Relaxed structures from a DFT study of Nb on W's site beside an adatom of H in free-standing monolayer 2H-WSe2

They can include metastable forms and reference structures, such as a clean host or a free molecule. Learned potentials proposed many of the starting structures, and made any amorphous part.

A slab (HNbSe72W35, charge +2), relaxed in r2SCAN+rVV10:
109
Lattice="19.7951 0 0 -9.8975 17.143 0 0 0 19" pbc="T T F"
Se -0.002 1.953 7.148
Se -8.206 16.164 7.148
Se 3.304 1.908 7.17
Se 6.602 1.901 7.159
Se 9.893 1.907 7.16
Se 13.197 1.907 7.172
Se 16.491 1.909 7.174
Se -1.652 4.776 7.167
Se 1.656 4.77 7.167
Se 4.947 4.765 7.16
Se 8.251 4.765 7.156
Se 11.546 4.758 7.16
Se 14.837 4.765 7.165
Se -3.3 7.619 7.16
Se -0.004 7.625 7.158
Se 3.302 7.627 7.154
Se 6.599 7.614 7.16
Se 9.893 7.619 7.16
Se 13.199 7.621 7.158
Se -4.95 10.475 7.16
Se -1.645 10.479 7.155
Se 1.65 10.473 7.158
Se 4.943 10.472 7.162
Se 8.25 10.475 7.171
Se 11.547 10.467 7.165
Se -6.589 13.326 7.169
Se -3.294 13.327 7.158
Se -0.003 13.334 7.159
Se 3.301 13.335 7.169
Se 6.585 13.311 7.163
Se 9.898 13.325 7.173
Se -4.939 16.191 7.167
Se -1.642 16.19 7.155
Se 1.645 16.188 7.163
Se 4.922 16.188 7.162
Se 8.221 16.176 7.237
W 3.311 0 8.838
W 9.897 0.001 8.828
W -1.659 2.879 8.843
W 1.655 2.867 8.838
W 4.959 2.861 8.83
W 8.244 2.864 8.826
W 11.54 2.855 8.831
W 14.85 2.866 8.839
W 0.004 5.728 8.831
W 3.303 5.733 8.828
W 6.601 5.707 8.826
W 9.9 5.714 8.827
W 13.188 5.721 8.829
W 16.488 5.718 8.832
W -4.945 8.573 8.828
W -1.653 8.58 8.826
W 1.651 8.568 8.826
W 4.95 8.569 8.828
W 8.243 8.567 8.831
W 11.548 8.56 8.829
W -3.295 11.422 8.827
W 0.003 11.429 8.826
W 3.293 11.425 8.83
W 6.587 11.414 8.839
W 9.907 11.425 8.839
W 13.197 11.42 8.832
W -8.237 14.267 8.844
W -4.933 14.281 8.831
W -1.652 14.289 8.827
W 1.643 14.282 8.83
W 4.951 14.287 8.84
W -3.283 17.138 8.828
W 3.282 17.141 8.839
Nb 0.086 0.048 8.854
W 16.403 0.024 8.851
W 8.225 14.195 8.852
Se 8.217 16.173 10.393
Se 3.313 1.914 10.5
Se 6.605 1.902 10.496
Se 9.889 1.907 10.496
Se 13.187 1.912 10.501
Se 16.485 1.929 10.517
Se 0.005 1.978 10.54
Se -1.652 4.789 10.502
Se 1.66 4.78 10.496
Se 4.949 4.768 10.495
Se 8.251 4.764 10.496
Se 11.543 4.761 10.497
Se 14.834 4.775 10.501
Se -3.299 7.624 10.496
Se -0.003 7.63 10.497
Se 3.301 7.627 10.499
Se 6.597 7.61 10.496
Se 9.894 7.615 10.497
Se 13.2 7.622 10.498
Se -4.945 10.473 10.497
Se -1.645 10.479 10.496
Se 1.646 10.471 10.496
Se 4.935 10.464 10.501
Se 8.249 10.464 10.501
Se 11.554 10.459 10.501
Se -6.577 13.319 10.501
Se -3.29 13.325 10.498
Se -0.006 13.332 10.496
Se 3.29 13.328 10.498
Se 6.568 13.294 10.523
Se 9.913 13.309 10.518
Se -8.181 16.158 10.541
Se -4.928 16.19 10.496
Se -1.642 16.189 10.499
Se 1.633 16.185 10.501
Se 4.899 16.182 10.525
H 8.002 16.05 11.852

A slab (HNbSe72W35, charge +2), relaxed in r2SCAN+rVV10:
109
Lattice="19.7951 0 0 -9.8975 17.143 0 0 0 19" pbc="T T F"
Se 6.602 1.909 7.731
Se 9.896 1.903 7.722
Se 13.195 1.911 7.729
Se -1.656 4.771 7.742
Se 1.658 4.768 7.744
Se 4.949 4.756 7.733
Se 8.245 4.766 7.724
Se 11.551 4.765 7.723
Se 14.845 4.757 7.732
Se -3.295 7.622 7.724
Se 0 7.612 7.732
Se 3.297 7.623 7.725
Se 6.603 7.62 7.723
Se 9.897 7.616 7.72
Se 13.193 7.623 7.722
Se -4.946 10.47 7.72
Se -1.651 10.477 7.722
Se 1.653 10.475 7.721
Se 4.945 10.47 7.72
Se 8.247 10.48 7.725
Se 11.551 10.478 7.724
Se -6.595 13.331 7.733
Se -3.292 13.333 7.722
Se -0.001 13.328 7.719
Se 3.294 13.335 7.722
Se 6.598 13.329 7.733
Se 9.897 13.335 7.739
Se -8.214 16.181 7.747
Se -4.939 16.187 7.734
Se -1.649 16.193 7.722
Se 1.651 16.192 7.722
Se 4.937 16.188 7.732
Se 8.216 16.183 7.745
Se -0.001 1.945 7.763
Se 3.292 1.907 7.754
Se 16.506 1.906 7.753
Nb 0.001 -0.001 9.446
W 3.331 0.002 9.417
W 6.606 0.002 9.397
W 13.189 0.005 9.395
W -1.667 2.89 9.43
W 1.666 2.884 9.431
W 4.954 2.853 9.407
W 8.255 2.864 9.393
W 11.539 2.861 9.392
W 14.845 2.854 9.405
W 0.001 5.716 9.409
W 3.312 5.73 9.402
W 6.597 5.719 9.394
W 9.899 5.711 9.39
W 13.197 5.722 9.392
W 16.483 5.727 9.4
W -4.947 8.568 9.39
W -1.647 8.578 9.393
W 1.646 8.576 9.394
W 4.951 8.568 9.391
W 8.253 8.575 9.39
W 11.541 8.573 9.389
W -6.587 11.421 9.392
W -3.302 11.428 9.389
W 0.002 11.423 9.389
W 3.302 11.43 9.389
W 6.586 11.419 9.392
W 9.9 11.421 9.397
W -4.935 14.276 9.397
W -1.641 14.288 9.39
W 1.641 14.285 9.389
W 4.94 14.278 9.396
W 8.242 14.273 9.41
W 11.553 14.271 9.411
W 0.002 17.139 9.39
W 6.565 17.141 9.415
Se 3.319 1.91 11.088
Se 6.615 1.907 11.066
Se 9.897 1.902 11.06
Se 13.182 1.909 11.064
Se 16.478 1.908 11.085
Se -1.672 4.807 11.084
Se 1.672 4.804 11.084
Se 4.959 4.766 11.068
Se 8.249 4.768 11.06
Se 11.548 4.766 11.059
Se 14.835 4.766 11.066
Se -3.3 7.633 11.064
Se -0.001 7.629 11.066
Se 3.302 7.635 11.064
Se 6.605 7.623 11.059
Se 9.897 7.616 11.058
Se 13.192 7.625 11.058
Se -4.944 10.469 11.06
Se -1.65 10.482 11.059
Se 1.653 10.48 11.059
Se 4.943 10.469 11.061
Se 8.244 10.474 11.06
Se 11.554 10.472 11.06
Se -6.581 13.314 11.065
Se -3.285 13.328 11.061
Se 0 13.327 11.058
Se 3.287 13.331 11.06
Se 6.584 13.313 11.065
Se 9.897 13.316 11.074
Se -8.154 16.138 11.105
Se 8.155 16.14 11.106
Se -4.916 16.178 11.072
Se -1.642 16.19 11.061
Se 1.645 16.188 11.06
Se 4.915 16.179 11.072
Se -0.002 2.089 11.17
H -0.006 0.396 11.281

A slab (HNbSe72W35, charge +1, net moment 1 μB), relaxed in r2SCAN+rVV10:
109
Lattice="19.7951 0 0 -9.8975 17.143 0 0 0 19" pbc="T T F"
Se 3.302 1.906 7.176
Se 6.602 1.904 7.166
Se 9.895 1.906 7.167
Se 13.195 1.906 7.177
Se 16.492 1.913 7.178
Se 0.002 1.952 7.152
Se -1.653 4.775 7.173
Se 1.657 4.773 7.171
Se 4.949 4.763 7.167
Se 8.25 4.763 7.165
Se 11.547 4.76 7.167
Se 14.84 4.764 7.171
Se -3.299 7.621 7.167
Se -0.001 7.623 7.166
Se 3.301 7.624 7.163
Se 6.6 7.615 7.167
Se 9.896 7.617 7.166
Se 13.197 7.62 7.167
Se -4.947 10.474 7.166
Se -1.647 10.478 7.164
Se 1.65 10.474 7.165
Se 4.944 10.469 7.167
Se 8.248 10.474 7.176
Se 11.549 10.469 7.171
Se -6.591 13.326 7.176
Se -3.295 13.33 7.165
Se -0.001 13.333 7.165
Se 3.299 13.333 7.174
Se 6.585 13.313 7.166
Se 9.903 13.322 7.175
Se -8.205 16.168 7.152
Se -4.937 16.189 7.171
Se -1.644 16.19 7.163
Se 1.645 16.19 7.168
Se 4.923 16.188 7.165
Se 8.219 16.176 7.234
W 9.897 0 8.833
W 16.409 0.024 8.85
W -1.654 2.877 8.846
W 1.656 2.874 8.841
W 4.957 2.858 8.835
W 8.247 2.861 8.832
W 11.541 2.857 8.836
W 14.847 2.865 8.843
W 0.003 5.725 8.836
W 3.304 5.729 8.833
W 6.6 5.71 8.832
W 9.898 5.714 8.833
W 13.192 5.718 8.835
W 16.489 5.721 8.837
W -4.946 8.572 8.833
W -1.65 8.577 8.833
W 1.65 8.571 8.832
W 4.949 8.568 8.833
W 8.247 8.567 8.835
W 11.546 8.564 8.835
W -6.594 11.419 8.837
W -3.297 11.425 8.833
W 0.003 11.428 8.832
W 3.296 11.424 8.835
W 6.585 11.415 8.841
W 9.905 11.422 8.842
W -8.241 14.272 8.846
W -4.935 14.281 8.836
W -1.649 14.287 8.832
W 1.643 14.285 8.835
W 4.949 14.286 8.84
W -6.581 17.139 8.843
W -3.286 17.141 8.833
W 3.285 17.139 8.842
Nb 0.08 0.043 8.856
W 8.232 14.199 8.85
Se 8.215 16.171 10.393
Se 3.309 1.911 10.502
Se 6.605 1.904 10.5
Se 9.892 1.906 10.5
Se 13.187 1.91 10.504
Se 16.489 1.929 10.517
Se 0.009 1.976 10.54
Se -1.652 4.785 10.505
Se 1.66 4.781 10.502
Se 4.951 4.764 10.5
Se 8.249 4.763 10.5
Se 11.544 4.762 10.501
Se 14.838 4.773 10.505
Se -3.298 7.625 10.501
Se -0.001 7.627 10.501
Se 3.3 7.625 10.502
Se 6.598 7.613 10.5
Se 9.896 7.615 10.501
Se 13.198 7.621 10.501
Se -4.944 10.472 10.502
Se -1.646 10.479 10.5
Se 1.648 10.474 10.5
Se 4.938 10.463 10.504
Se 8.247 10.465 10.503
Se 11.554 10.463 10.504
Se -6.581 13.32 10.503
Se -3.291 13.328 10.502
Se -0.003 13.331 10.5
Se 3.291 13.328 10.5
Se 6.572 13.299 10.52
Se 9.913 13.31 10.519
Se -8.18 16.162 10.542
Se -4.927 16.189 10.502
Se -1.644 16.189 10.502
Se 1.635 16.187 10.505
Se 4.905 16.181 10.524
H 7.985 16.04 11.848

A slab (HNbSe72W35, charge +1, net moment 1 μB), relaxed in r2SCAN+rVV10:
109
Lattice="19.7951 0 0 -9.8975 17.143 0 0 0 19" pbc="T T F"
Se 6.6 1.908 7.732
Se 9.898 1.904 7.724
Se 13.196 1.908 7.731
Se -1.655 4.767 7.744
Se 1.657 4.766 7.745
Se 4.95 4.758 7.733
Se 8.247 4.764 7.724
Se 11.549 4.763 7.724
Se 14.846 4.758 7.733
Se -3.298 7.621 7.725
Se 0 7.613 7.732
Se 3.299 7.621 7.726
Se 6.601 7.619 7.724
Se 9.898 7.617 7.722
Se 13.195 7.62 7.724
Se -4.946 10.472 7.721
Se -1.65 10.475 7.723
Se 1.651 10.475 7.723
Se 4.946 10.472 7.721
Se 8.248 10.478 7.727
Se 11.549 10.478 7.727
Se -6.594 13.329 7.735
Se -3.294 13.332 7.725
Se 0 13.33 7.721
Se 3.296 13.333 7.725
Se 6.596 13.328 7.735
Se 9.898 13.338 7.743
Se -8.216 16.179 7.748
Se -4.938 16.189 7.736
Se -1.648 16.191 7.724
Se 1.649 16.191 7.724
Se 4.938 16.189 7.736
Se 8.217 16.18 7.748
Se 0 1.946 7.761
Se 3.293 1.905 7.756
Se 16.503 1.904 7.756
Nb 0.001 0.003 9.445
W 3.329 -0.001 9.418
W 6.609 0.001 9.397
W 13.187 0.002 9.397
W -1.665 2.882 9.429
W 1.666 2.881 9.43
W 4.954 2.856 9.407
W 8.253 2.861 9.393
W 11.542 2.86 9.392
W 14.842 2.856 9.406
W 0.001 5.718 9.408
W 3.31 5.727 9.401
W 6.6 5.717 9.393
W 9.898 5.713 9.39
W 13.196 5.718 9.393
W 16.486 5.727 9.401
W -4.948 8.57 9.39
W -1.648 8.575 9.393
W 1.649 8.574 9.393
W 4.95 8.57 9.39
W 8.252 8.572 9.39
W 11.544 8.571 9.39
W -6.589 11.419 9.393
W -3.299 11.427 9.39
W 0.001 11.425 9.389
W 3.3 11.427 9.39
W 6.589 11.419 9.393
W 9.899 11.424 9.398
W -8.239 14.269 9.412
W -4.937 14.278 9.398
W -1.643 14.285 9.39
W 1.644 14.284 9.39
W 4.939 14.279 9.398
W 8.239 14.27 9.412
W 0.001 17.14 9.391
W 6.569 17.141 9.417
Se 3.321 1.909 11.086
Se 6.613 1.907 11.064
Se 9.898 1.903 11.058
Se 13.183 1.907 11.064
Se 16.476 1.908 11.085
Se -1.669 4.803 11.081
Se 1.671 4.802 11.081
Se 4.96 4.768 11.066
Se 8.251 4.766 11.058
Se 11.546 4.765 11.058
Se 14.836 4.768 11.066
Se -3.301 7.632 11.062
Se 0 7.63 11.064
Se 3.303 7.632 11.062
Se 6.603 7.622 11.057
Se 9.898 7.617 11.057
Se 13.193 7.623 11.057
Se -4.943 10.47 11.059
Se -1.649 10.479 11.057
Se 1.65 10.479 11.057
Se 4.944 10.47 11.059
Se 8.245 10.471 11.059
Se 11.552 10.471 11.059
Se -6.58 13.312 11.066
Se -3.287 13.328 11.06
Se 0 13.328 11.057
Se 3.288 13.328 11.06
Se 6.581 13.311 11.066
Se 9.897 13.318 11.073
Se -8.157 16.137 11.105
Se 8.158 16.138 11.106
Se -4.915 16.18 11.072
Se -1.641 16.188 11.06
Se 1.643 16.187 11.06
Se 4.916 16.18 11.071
Se 0 2.087 11.168
H -0.003 0.391 11.279

A slab (HNbSe72W35), relaxed in r2SCAN+rVV10:
109
Lattice="19.7951 0 0 -9.8975 17.143 0 0 0 19" pbc="T T F"
Se 6.598 1.906 7.732
Se 9.899 1.905 7.726
Se 13.199 1.906 7.735
Se -1.654 4.763 7.745
Se 1.655 4.764 7.745
Se 4.951 4.761 7.732
Se 8.249 4.762 7.724
Se 11.548 4.762 7.725
Se 14.846 4.759 7.734
Se -3.299 7.62 7.726
Se 0 7.615 7.731
Se 3.3 7.621 7.725
Se 6.6 7.619 7.724
Se 9.898 7.62 7.722
Se 13.196 7.618 7.724
Se -4.946 10.474 7.722
Se -1.648 10.475 7.723
Se 1.649 10.475 7.724
Se 4.947 10.474 7.724
Se 8.249 10.478 7.728
Se 11.546 10.478 7.728
Se -6.594 13.328 7.735
Se -3.297 13.332 7.726
Se 0 13.332 7.724
Se 3.298 13.332 7.728
Se 6.593 13.328 7.738
Se 9.897 13.341 7.746
Se -8.219 16.177 7.748
Se -4.939 16.191 7.737
Se -1.646 16.19 7.725
Se 1.647 16.19 7.727
Se 4.939 16.191 7.741
Se 8.218 16.178 7.75
Se 0 1.946 7.758
Se 3.296 1.903 7.754
Se 16.5 1.901 7.758
Nb 0 0.007 9.443
W 6.612 -0.001 9.396
W 9.898 -0.001 9.392
W 13.184 -0.001 9.4
W 1.666 2.876 9.426
W 4.954 2.86 9.404
W 8.251 2.86 9.391
W 11.545 2.859 9.393
W 14.842 2.86 9.408
W 18.13 2.876 9.428
W 0 5.721 9.405
W 3.309 5.726 9.398
W 6.602 5.716 9.391
W 9.898 5.716 9.388
W 13.194 5.716 9.392
W 16.487 5.726 9.4
W -4.949 8.573 9.389
W -1.65 8.574 9.392
W 1.651 8.573 9.392
W 4.949 8.572 9.389
W 8.25 8.57 9.389
W 11.547 8.57 9.389
W -6.591 11.419 9.393
W -3.297 11.425 9.389
W 0 11.428 9.388
W 3.297 11.425 9.391
W 6.592 11.418 9.394
W 9.898 11.427 9.398
W -8.235 14.268 9.412
W -4.939 14.281 9.398
W -1.646 14.284 9.39
W 1.646 14.284 9.392
W 4.939 14.281 9.401
W 8.235 14.268 9.414
W -6.573 17.141 9.416
W 6.573 17.14 9.42
Se 3.322 1.907 11.081
Se 6.61 1.906 11.061
Se 9.897 1.905 11.057
Se 13.185 1.906 11.064
Se 16.475 1.907 11.084
Se -1.667 4.799 11.077
Se 1.669 4.799 11.076
Se 4.96 4.77 11.063
Se 8.252 4.765 11.055
Se 11.544 4.765 11.056
Se 14.837 4.771 11.065
Se -3.303 7.631 11.06
Se 0.001 7.631 11.061
Se 3.304 7.63 11.059
Se 6.601 7.621 11.054
Se 9.898 7.619 11.054
Se 13.195 7.621 11.055
Se -4.943 10.471 11.057
Se -1.648 10.477 11.055
Se 1.647 10.477 11.056
Se 4.943 10.471 11.058
Se 8.247 10.47 11.058
Se 11.55 10.47 11.057
Se -6.579 13.311 11.065
Se -3.29 13.327 11.058
Se -0.001 13.33 11.056
Se 3.289 13.326 11.06
Se 6.58 13.31 11.067
Se 9.898 13.321 11.072
Se -8.161 16.138 11.103
Se 8.162 16.137 11.106
Se -4.918 16.184 11.069
Se -1.641 16.187 11.059
Se 1.64 16.186 11.061
Se 4.917 16.182 11.073
Se 0.001 2.085 11.164
H -0.006 0.392 11.278

A slab (HNbSe72W35), relaxed in r2SCAN+rVV10:
109
Lattice="19.7951 0 0 -9.8975 17.143 0 0 0 19" pbc="T T F"
Se 6.599 1.906 7.747
Se 9.897 1.906 7.741
Se 13.196 1.907 7.742
Se -1.655 4.772 7.749
Se 4.95 4.76 7.748
Se 8.248 4.762 7.743
Se 11.545 4.763 7.741
Se 14.844 4.763 7.743
Se -3.3 7.623 7.74
Se 0.001 7.621 7.744
Se 3.3 7.621 7.743
Se 6.599 7.617 7.744
Se 9.896 7.618 7.742
Se 13.195 7.619 7.741
Se -4.945 10.473 7.74
Se -1.648 10.475 7.741
Se 1.65 10.475 7.741
Se 4.946 10.472 7.74
Se 8.249 10.474 7.745
Se 11.546 10.474 7.745
Se -3.295 13.331 7.744
Se 0.001 13.331 7.74
Se 3.297 13.331 7.741
Se 6.593 13.323 7.747
Se -1.645 16.189 7.74
Se 1.646 16.189 7.738
Se 4.938 16.19 7.745
Se 0.002 1.946 7.754
Se 3.297 1.901 7.764
Se 16.5 1.904 7.758
Se 1.655 4.771 7.752
Se -6.59 13.322 7.75
Se 9.899 13.336 7.758
Se -8.206 16.168 7.755
Se -4.934 16.189 7.75
Se 8.216 16.17 7.752
Nb 0.005 -0.001 9.443
W 6.614 -0.001 9.412
W 9.899 0 9.406
W 13.185 0 9.406
W -1.659 2.88 9.423
W 1.66 2.879 9.427
W 4.953 2.858 9.418
W 8.25 2.859 9.409
W 11.545 2.859 9.406
W 14.843 2.859 9.411
W -3.307 5.725 9.409
W 0 5.724 9.414
W 3.306 5.725 9.413
W 6.6 5.714 9.41
W 9.897 5.714 9.407
W 13.194 5.715 9.406
W -4.949 8.571 9.406
W -1.65 8.574 9.408
W 1.65 8.573 9.408
W 4.948 8.571 9.408
W 8.248 8.569 9.408
W 11.545 8.568 9.408
W -6.591 11.415 9.41
W -3.296 11.425 9.407
W 0.001 11.428 9.406
W 3.298 11.426 9.406
W 6.591 11.417 9.409
W 9.897 11.425 9.414
W -8.231 14.263 9.424
W -4.937 14.28 9.413
W -1.645 14.284 9.407
W 1.648 14.285 9.405
W 4.94 14.282 9.409
W 8.235 14.265 9.422
W -6.569 17.138 9.427
W 6.574 17.14 9.42
Se 3.312 1.91 11.089
Se 6.608 1.906 11.077
Se 9.899 1.905 11.072
Se 13.19 1.906 11.072
Se 16.483 1.91 11.082
Se -0.002 2.025 11.12
Se -1.662 4.791 11.081
Se 1.66 4.79 11.083
Se 4.954 4.767 11.078
Se 8.25 4.763 11.074
Se 11.545 4.762 11.072
Se 14.84 4.767 11.074
Se -3.302 7.626 11.074
Se 0 7.628 11.076
Se 3.301 7.627 11.076
Se 6.599 7.619 11.074
Se 9.897 7.617 11.074
Se 13.195 7.618 11.072
Se -4.942 10.469 11.075
Se -1.647 10.476 11.073
Se 1.649 10.477 11.072
Se 4.944 10.471 11.074
Se 8.245 10.469 11.075
Se 11.549 10.468 11.075
Se -6.577 13.307 11.082
Se -3.289 13.327 11.075
Se 0.003 13.331 11.072
Se 3.293 13.33 11.072
Se 6.579 13.311 11.078
Se 9.897 13.319 11.086
Se -8.137 16.126 11.121
Se 8.144 16.131 11.115
Se -4.913 16.183 11.084
Se -1.638 16.187 11.075
Se 1.644 16.188 11.072
Se 4.919 16.186 11.077
H -9.879 17.138 11.262

A slab (HNbSe72W35), relaxed in r2SCAN+rVV10:
109
Lattice="19.7951 0 0 -9.8975 17.143 0 0 0 19" pbc="T T F"
Se 3.299 1.904 7.184
Se 6.599 1.905 7.171
Se 9.896 1.905 7.17
Se 13.194 1.905 7.179
Se 16.491 1.916 7.179
Se 0.006 1.953 7.156
Se -1.652 4.771 7.18
Se 1.656 4.776 7.173
Se 4.95 4.762 7.171
Se 8.248 4.761 7.171
Se 11.545 4.761 7.171
Se 14.843 4.765 7.175
Se -3.299 7.622 7.17
Se 0 7.622 7.17
Se 3.3 7.622 7.169
Se 6.599 7.617 7.171
Se 9.897 7.617 7.171
Se 13.197 7.618 7.173
Se -4.945 10.473 7.17
Se -1.649 10.476 7.17
Se 1.649 10.476 7.168
Se 4.945 10.469 7.17
Se 8.248 10.472 7.179
Se 11.549 10.471 7.175
Se -6.591 13.325 7.18
Se -3.296 13.331 7.17
Se 0 13.332 7.168
Se 3.296 13.331 7.175
Se 6.586 13.313 7.169
Se 9.906 13.322 7.179
Se -8.203 16.171 7.157
Se -4.933 16.188 7.173
Se -1.646 16.188 7.169
Se 1.642 16.19 7.17
Se 4.926 16.189 7.169
Se 8.221 16.174 7.227
W 6.61 -0.001 8.837
W 9.895 0 8.836
W 16.419 0.027 8.848
W -1.655 2.87 8.848
W 1.654 2.883 8.845
W 4.954 2.859 8.839
W 8.248 2.857 8.836
W 11.542 2.859 8.838
W 14.844 2.865 8.845
W -3.305 5.725 8.84
W 0.005 5.725 8.839
W 3.305 5.724 8.837
W 6.599 5.714 8.836
W 9.897 5.713 8.836
W 13.193 5.715 8.838
W -4.947 8.572 8.837
W -1.649 8.574 8.836
W 1.65 8.574 8.835
W 4.948 8.569 8.836
W 8.248 8.565 8.839
W 11.546 8.566 8.838
W -6.591 11.417 8.84
W -3.296 11.427 8.836
W 0.001 11.428 8.835
W 3.297 11.422 8.837
W 6.585 11.417 8.842
W 9.903 11.421 8.844
W 8.233 14.205 8.848
W -8.239 14.274 8.848
W -4.937 14.283 8.84
W -1.646 14.283 8.835
W 1.643 14.286 8.837
W 4.945 14.283 8.841
W -6.574 17.133 8.845
W 3.283 17.137 8.842
Nb 0.072 0.041 8.855
Se 8.216 16.171 10.391
Se 3.306 1.908 10.501
Se 6.602 1.905 10.503
Se 9.894 1.905 10.502
Se 13.187 1.908 10.504
Se 16.486 1.93 10.516
Se 0.012 1.974 10.541
Se -1.653 4.781 10.504
Se 1.659 4.784 10.507
Se 4.952 4.764 10.503
Se 8.248 4.761 10.501
Se 11.544 4.763 10.503
Se 14.841 4.772 10.506
Se -3.299 7.626 10.504
Se 0.001 7.626 10.503
Se 3.299 7.624 10.503
Se 6.597 7.615 10.503
Se 9.897 7.614 10.504
Se 13.197 7.619 10.502
Se -4.942 10.472 10.505
Se -1.647 10.477 10.501
Se 1.647 10.476 10.502
Se 4.939 10.464 10.506
Se 8.246 10.465 10.504
Se 11.554 10.465 10.506
Se -6.583 13.32 10.505
Se -3.292 13.329 10.503
Se -0.001 13.33 10.502
Se 3.29 13.327 10.5
Se 6.572 13.302 10.518
Se 9.915 13.311 10.516
Se -8.182 16.165 10.541
Se -4.924 16.187 10.507
Se -1.645 16.187 10.503
Se 1.635 16.187 10.506
Se 4.91 16.182 10.518
H 7.971 16.031 11.844

A slab (HNbSe72W35), relaxed in r2SCAN+rVV10:
109
Lattice="19.7951 0 0 -9.8975 17.143 0 0 0 19" pbc="T T F"
Se 0.019 1.947 7.156
Se 3.311 1.898 7.184
Se 6.612 1.899 7.171
Se 9.909 1.9 7.171
Se 13.207 1.9 7.18
Se 16.504 1.911 7.179
Se -1.64 4.766 7.18
Se 1.669 4.77 7.173
Se 4.963 4.756 7.171
Se 8.261 4.756 7.171
Se 11.558 4.756 7.172
Se 14.856 4.759 7.175
Se -3.287 7.617 7.17
Se 0.013 7.617 7.17
Se 3.313 7.617 7.169
Se 6.612 7.611 7.171
Se 9.91 7.611 7.172
Se 13.209 7.613 7.173
Se -4.933 10.468 7.17
Se -1.636 10.471 7.17
Se 1.662 10.47 7.169
Se 4.958 10.464 7.171
Se 8.26 10.467 7.18
Se 11.561 10.465 7.175
Se -6.578 13.319 7.18
Se -3.283 13.325 7.17
Se 0.013 13.326 7.169
Se 3.309 13.325 7.177
Se 6.599 13.308 7.17
Se 9.918 13.317 7.18
Se -8.19 16.165 7.157
Se -4.92 16.183 7.173
Se -1.633 16.183 7.169
Se 1.655 16.184 7.171
Se 4.939 16.183 7.17
Se 8.233 16.168 7.228
W 16.431 0.021 8.849
W -1.642 2.864 8.848
W 1.667 2.877 8.845
W 4.967 2.854 8.839
W 8.261 2.851 8.836
W 11.554 2.853 8.839
W 14.856 2.859 8.845
W -3.292 5.719 8.84
W 0.017 5.719 8.839
W 3.318 5.718 8.837
W 6.612 5.708 8.836
W 9.91 5.708 8.837
W 13.206 5.709 8.838
W -4.934 8.566 8.837
W -1.636 8.568 8.836
W 1.663 8.569 8.836
W 4.961 8.563 8.837
W 8.26 8.559 8.839
W 11.559 8.561 8.838
W -6.578 11.412 8.84
W -3.284 11.421 8.836
W 0.014 11.423 8.835
W 3.309 11.416 8.838
W 6.598 11.411 8.844
W 9.916 11.416 8.845
W 8.246 14.199 8.85
W -8.226 14.268 8.848
W -4.924 14.278 8.84
W -1.633 14.278 8.836
W 1.656 14.28 8.837
W 4.958 14.277 8.842
W -6.561 17.127 8.845
W -3.275 17.136 8.837
W 0.011 17.137 8.837
W 3.296 17.131 8.843
Nb 0.085 0.036 8.855
Se 8.227 16.166 10.392
Se 3.319 1.902 10.501
Se 6.615 1.899 10.503
Se 9.907 1.899 10.503
Se 13.199 1.902 10.505
Se 16.499 1.924 10.516
Se 0.024 1.968 10.541
Se -1.64 4.775 10.504
Se 1.672 4.779 10.507
Se 4.964 4.758 10.503
Se 8.26 4.755 10.501
Se 11.557 4.757 10.504
Se 14.853 4.767 10.506
Se -3.286 7.62 10.505
Se 0.013 7.621 10.503
Se 3.312 7.618 10.503
Se 6.61 7.609 10.503
Se 9.91 7.609 10.504
Se 13.21 7.613 10.502
Se -4.929 10.467 10.505
Se -1.635 10.471 10.501
Se 1.659 10.47 10.503
Se 4.952 10.458 10.507
Se 8.259 10.459 10.505
Se 11.567 10.46 10.506
Se -6.57 13.315 10.505
Se -3.279 13.324 10.503
Se 0.011 13.324 10.503
Se 3.303 13.322 10.501
Se 6.585 13.297 10.52
Se 9.928 13.306 10.517
Se -8.169 16.16 10.541
Se -4.911 16.181 10.507
Se -1.633 16.182 10.503
Se 1.647 16.181 10.507
Se 4.922 16.177 10.519
H 7.977 16.027 11.844
